Relaxed point defects in K5Rb3Nb8N16 (P-1)

Each is one defect in a periodic cell, named by the atoms that it adds and removes. Nearby atoms may have rearranged, and its site needn't be the most stable one. Unless it was free, the lattice is the bulk crystal's, which may come from another functional.

Zr in place of one Nb atom (K20N64Nb31Rb12Zr, charge +1), loosely relaxed in r2SCAN:
128
Lattice="11.8846 -0.0139 0.0038 -0.0139 11.8931 0.0029 0.0054 0.0041 16.7446" pbc="T T T"
N 11.591 9.549 0.043
N 9.217 3.08 0.075
N 5.675 9.529 0.097
N 3.387 3.631 0.299
K 10.253 5.83 0.94
K 4.593 0.05 0.991
K 10.493 0.069 0.997
K 4.416 6.089 1.039
Nb 1.347 9.125 1.01
Nb 7.318 9.088 1.037
Nb 7.536 3.03 1.093
Nb 1.682 3.218 1.134
N 2.063 10.817 1.659
N 8.04 10.769 1.706
N 6.9 4.779 1.762
N 0.879 4.853 1.823
N 0.998 7.943 2.518
N 6.969 7.88 2.516
N 7.76 1.884 2.635
N 1.919 1.958 2.591
Nb 1.572 0.121 3.117
K 10.608 3.105 3.07
K 4.647 3.211 3.102
Rb 4.182 9.015 3.073
Rb 10.115 8.989 3.059
Nb 7.501 0.038 3.178
Nb 7.278 6.089 3.184
Nb 1.334 6.154 3.199
N 11.567 11.707 3.594
N 9.152 5.824 3.65
N 3.209 5.972 3.739
N 5.637 11.545 3.708
N 8.597 11.634 4.742
N 2.638 11.651 4.694
N 0.235 5.866 4.778
N 6.137 6.012 4.799
Nb 4.494 0.091 5.204
Nb 10.474 0.122 5.17
Nb 10.245 6.105 5.243
Rb 7.624 3.115 5.263
Rb 1.686 3.182 5.268
Rb 1.15 9.065 5.258
Nb 4.267 6.23 5.352
Rb 7.054 9.022 5.432
N 4.788 1.952 5.687
N 10.72 1.979 5.707
N 9.947 7.919 5.882
N 3.737 7.926 6.301
N 3.87 4.851 6.64
N 9.741 4.854 6.649
N 10.96 10.827 6.641
N 4.826 10.824 6.769
Nb 4.568 3.132 7.23
Nb 10.503 3.164 7.246
K 7.527 0.065 7.326
K 1.51 0.168 7.251
Nb 10.26 9.15 7.346
K 7.323 5.939 7.403
K 1.391 6.107 7.417
Nb 4.073 9.292 7.658
N 0.319 3.597 8.079
N 6.254 3.403 8.174
N 8.577 9.548 8.268
N 3.273 2.383 8.447
N 9.272 2.385 8.538
N 11.615 8.404 8.547
N 5.502 8.58 8.698
N 2.586 10.066 9.066
K 4.709 0.195 9.275
Nb 1.601 2.84 9.342
K 10.421 5.888 9.326
K 4.494 5.955 9.309
Nb 7.597 2.757 9.442
K 10.323 11.845 9.423
Nb 7.279 8.783 9.498
Nb 1.209 8.797 9.763
N 0.895 1.172 9.99
N 7.902 7.014 10.02
N 6.997 1.067 10.181
N 2.114 7.116 10.153
N 1.896 4.049 10.846
N 7.842 4.001 10.92
Zr 1.859 11.562 10.871
N 7.113 9.873 11.092
N 0.641 9.809 11.337
Rb 10.639 2.85 11.444
Rb 4.738 2.951 11.412
Nb 1.581 5.83 11.531
Nb 7.481 5.813 11.508
Rb 9.957 8.627 11.479
Rb 4.322 8.765 11.56
Nb 7.392 11.725 11.636
N 3.474 0.264 11.93
N 11.567 6.074 11.94
N 9.294 0.12 12.004
N 5.596 6.03 11.951
N 0.321 10.809 12.25
N 8.599 6.175 13.076
N 6.342 0.165 13.233
N 2.647 6.033 13.159
Nb 10.538 11.424 13.324
Rb 1.747 2.774 13.507
Nb 10.481 5.85 13.54
Nb 4.548 5.822 13.583
Nb 4.405 11.836 13.588
Rb 7.734 2.852 13.721
K 1.376 8.632 13.809
K 7.185 8.771 13.758
N 10.79 4.058 14.209
N 9.75 9.908 14.175
N 3.954 10.033 14.206
N 4.974 4.063 14.292
N 10.677 0.972 14.631
N 11.045 7.091 14.938
N 5.08 7.156 14.899
N 3.816 1.214 14.956
Nb 10.705 2.691 15.576
Nb 10.26 8.716 15.648
Nb 4.333 8.792 15.645
Nb 4.593 2.816 15.736
K 7.415 5.854 15.725
K 1.435 11.887 15.735
K 7.652 11.857 15.687
K 1.516 5.831 15.766
N 0.476 2.538 16.534
N 6.23 2.264 16.637
N 8.647 8.241 16.619
N 2.685 8.315 16.589

Zr in place of one Nb atom (K20N64Nb31Rb12Zr, charge +3), loosely relaxed in r2SCAN:
128
Lattice="11.8846 -0.0139 0.0038 -0.0139 11.8931 0.0029 0.0054 0.0041 16.7446" pbc="T T T"
N 11.59 9.534 0.033
N 9.215 3.202 0.092
N 5.664 9.541 0.084
N 3.373 3.622 0.264
K 4.583 0.06 1.021
K 10.486 0.063 1.005
K 10.27 5.847 0.986
K 4.414 6.086 1.039
Nb 1.347 9.099 1.011
Nb 7.298 9.092 1.042
Nb 7.528 3.065 1.107
Nb 1.681 3.2 1.119
N 2.065 10.778 1.674
N 8.027 10.767 1.704
N 0.891 4.82 1.836
N 6.859 4.778 1.805
N 0.992 7.909 2.503
N 6.942 7.886 2.516
N 1.94 1.925 2.551
N 7.795 1.893 2.616
Nb 1.574 0.104 3.112
K 10.591 3.111 3.065
K 4.633 3.22 3.107
Rb 4.181 9.012 3.103
Rb 10.113 8.993 3.05
Nb 7.508 0.052 3.167
Nb 1.346 6.13 3.199
Nb 7.264 6.106 3.2
N 11.57 11.703 3.601
N 9.146 5.856 3.655
N 3.22 5.956 3.746
N 5.641 11.583 3.693
N 2.643 11.642 4.687
N 8.602 11.631 4.73
N 0.237 5.842 4.772
N 6.139 6.018 4.822
Nb 4.497 0.096 5.189
Nb 10.471 0.125 5.163
Rb 1.686 3.161 5.231
Nb 10.255 6.109 5.233
Rb 1.15 9.062 5.222
Rb 7.6 3.127 5.255
Nb 4.269 6.22 5.358
Rb 7.075 9.026 5.411
N 4.77 1.951 5.706
N 10.72 1.977 5.705
N 10.006 7.931 5.899
N 3.725 7.925 6.293
N 9.74 4.86 6.633
N 10.96 10.828 6.65
N 3.866 4.844 6.656
N 4.857 10.804 6.733
K 1.503 0.196 7.195
Nb 4.546 3.121 7.247
Nb 10.504 3.178 7.226
K 7.519 0.084 7.283
Nb 10.268 9.165 7.344
K 7.321 5.923 7.401
K 1.394 6.073 7.371
Nb 4.095 9.287 7.624
N 0.326 3.597 8.07
N 6.229 3.384 8.2
N 8.583 9.551 8.237
N 3.257 2.353 8.478
N 9.265 2.426 8.526
N 11.623 8.429 8.632
N 5.517 8.57 8.682
N 2.589 10.067 9.029
K 4.797 0.187 9.228
Nb 1.583 2.832 9.334
K 10.4 5.861 9.325
K 4.528 5.958 9.301
K 10.259 0.012 9.352
Nb 7.598 2.768 9.445
Nb 7.288 8.778 9.47
Nb 1.252 8.782 9.738
N 0.86 1.153 9.985
N 7.904 7.019 10.017
N 7.055 1.055 10.201
N 2.155 7.176 10.193
N 1.874 4.053 10.836
Zr 1.946 11.59 10.756
N 7.844 4.012 10.92
N 7.145 9.882 11.067
Rb 10.63 2.872 11.415
Rb 4.737 2.961 11.405
N 0.623 9.878 11.392
Nb 1.581 5.818 11.542
Nb 7.479 5.818 11.509
Rb 9.929 8.608 11.502
Rb 4.393 8.768 11.561
Nb 7.416 11.709 11.64
N 3.474 0.282 11.896
N 9.354 0.117 12.037
N 5.596 6.035 11.955
N 11.589 6.1 11.955
N 0.381 10.869 12.175
N 8.611 6.18 13.07
N 6.345 0.119 13.218
N 2.634 6.001 13.159
Nb 10.481 11.45 13.432
Rb 1.756 2.803 13.536
Nb 4.55 5.816 13.586
Nb 10.477 5.833 13.551
Nb 4.399 11.828 13.578
Rb 7.726 2.846 13.715
K 7.177 8.761 13.773
K 1.391 8.514 13.911
N 10.776 4.024 14.171
N 9.75 9.882 14.168
N 3.898 10.042 14.192
N 4.986 4.068 14.287
N 10.533 0.931 14.761
N 3.835 1.202 14.935
N 5.066 7.168 14.884
N 11.023 7.052 14.971
Nb 10.66 2.726 15.607
Nb 4.321 8.802 15.642
Nb 4.603 2.817 15.728
K 7.42 5.844 15.735
Nb 10.252 8.688 15.673
K 7.594 11.87 15.735
K 1.485 0.017 15.821
K 1.517 5.793 15.798
N 0.449 2.548 16.512
N 6.235 2.29 16.639
N 8.639 8.241 16.629
N 2.68 8.299 16.573

Zr in place of one Nb atom (K20N64Nb31Rb12Zr, charge +2, atomic moments summing to 0.7 μB), loosely relaxed in r2SCAN:
128
Lattice="11.8846 -0.0139 0.0038 -0.0139 11.8931 0.0029 0.0054 0.0041 16.7446" pbc="T T T"
N 11.595 9.542 0.028
N 9.228 3.098 0.096
N 5.676 9.528 0.091
N 3.393 3.631 0.293
K 4.596 0.056 1.004
K 10.485 0.058 0.995
K 10.256 5.833 0.955
K 4.414 6.091 1.04
Nb 1.349 9.115 1.007
Nb 7.316 9.086 1.041
Nb 7.532 3.039 1.097
Nb 1.688 3.221 1.129
N 2.067 10.804 1.657
N 8.034 10.77 1.701
N 0.889 4.849 1.827
N 6.891 4.782 1.764
N 0.995 7.938 2.512
N 6.97 7.883 2.521
N 1.919 1.945 2.569
N 7.741 1.888 2.632
Nb 1.572 0.114 3.11
K 10.606 3.106 3.062
K 4.65 3.21 3.107
Rb 4.184 9.009 3.074
Rb 10.115 8.991 3.054
Nb 7.498 0.039 3.174
Nb 7.277 6.091 3.185
Nb 1.339 6.153 3.2
N 11.567 11.704 3.588
N 9.152 5.822 3.65
N 3.213 5.977 3.74
N 5.638 11.539 3.702
N 8.6 11.638 4.734
N 2.638 11.653 4.688
N 0.238 5.868 4.777
N 6.14 6.01 4.801
Nb 4.495 0.086 5.195
Nb 10.474 0.122 5.159
Rb 1.689 3.174 5.246
Nb 10.25 6.109 5.235
Rb 1.157 9.063 5.244
Rb 7.625 3.118 5.261
Nb 4.271 6.222 5.352
Rb 7.058 9.021 5.422
N 4.795 1.943 5.693
N 10.721 1.977 5.699
N 9.956 7.927 5.879
N 3.737 7.912 6.311
N 3.87 4.836 6.635
N 9.752 4.861 6.644
N 10.961 10.824 6.636
N 4.831 10.812 6.754
K 1.509 0.178 7.22
Nb 4.564 3.12 7.233
Nb 10.508 3.168 7.231
K 7.52 0.073 7.296
Nb 10.261 9.156 7.334
K 7.328 5.932 7.396
K 1.398 6.08 7.392
Nb 4.08 9.287 7.648
N 0.33 3.583 8.066
N 6.246 3.396 8.183
N 8.585 9.554 8.254
N 3.271 2.362 8.456
N 9.271 2.406 8.527
N 11.63 8.406 8.56
N 5.508 8.589 8.704
N 2.583 10.058 9.049
K 4.76 0.186 9.25
Nb 1.598 2.826 9.333
K 10.41 5.874 9.319
K 4.512 5.959 9.292
K 10.295 -0.009 9.369
Nb 7.6 2.764 9.439
Nb 7.287 8.788 9.488
Nb 1.217 8.77 9.741
N 0.878 1.153 9.98
N 7.904 7.022 10.015
N 7.029 1.061 10.189
N 2.135 7.145 10.168
N 1.89 4.047 10.833
Zr 1.91 11.567 10.799
N 7.849 4.01 10.913
N 7.137 9.882 11.086
Rb 10.642 2.869 11.425
Rb 4.739 2.954 11.403
N 0.641 9.825 11.363
Nb 1.58 5.817 11.53
Nb 7.477 5.818 11.5
Rb 9.943 8.613 11.498
Rb 4.359 8.77 11.567
Nb 7.405 11.725 11.642
N 3.477 0.267 11.904
N 5.591 6.028 11.942
N 11.575 6.066 11.936
N 9.328 0.137 12.024
N 0.36 10.825 12.207
N 8.601 6.19 13.065
N 6.341 0.151 13.223
N 2.634 6.012 13.156
Nb 10.507 11.44 13.372
Rb 1.745 2.79 13.515
Nb 10.473 5.843 13.536
Nb 4.547 5.824 13.576
Nb 4.398 11.839 13.577
Rb 7.727 2.861 13.716
K 7.181 8.767 13.765
K 1.391 8.572 13.873
N 10.752 4.045 14.196
N 9.737 9.91 14.176
N 3.925 10.049 14.208
N 4.985 4.078 14.295
N 10.65 0.941 14.69
N 3.822 1.222 14.934
N 11.037 7.083 14.932
N 5.071 7.173 14.874
Nb 10.691 2.702 15.59
Nb 4.328 8.8 15.643
Nb 4.6 2.822 15.732
K 7.404 5.856 15.725
Nb 10.256 8.706 15.655
K 7.612 11.854 15.705
K 1.477 0.022 15.795
K 1.51 5.806 15.779
N 0.478 2.573 16.51
N 6.236 2.272 16.627
N 8.654 8.234 16.63
N 2.684 8.303 16.581
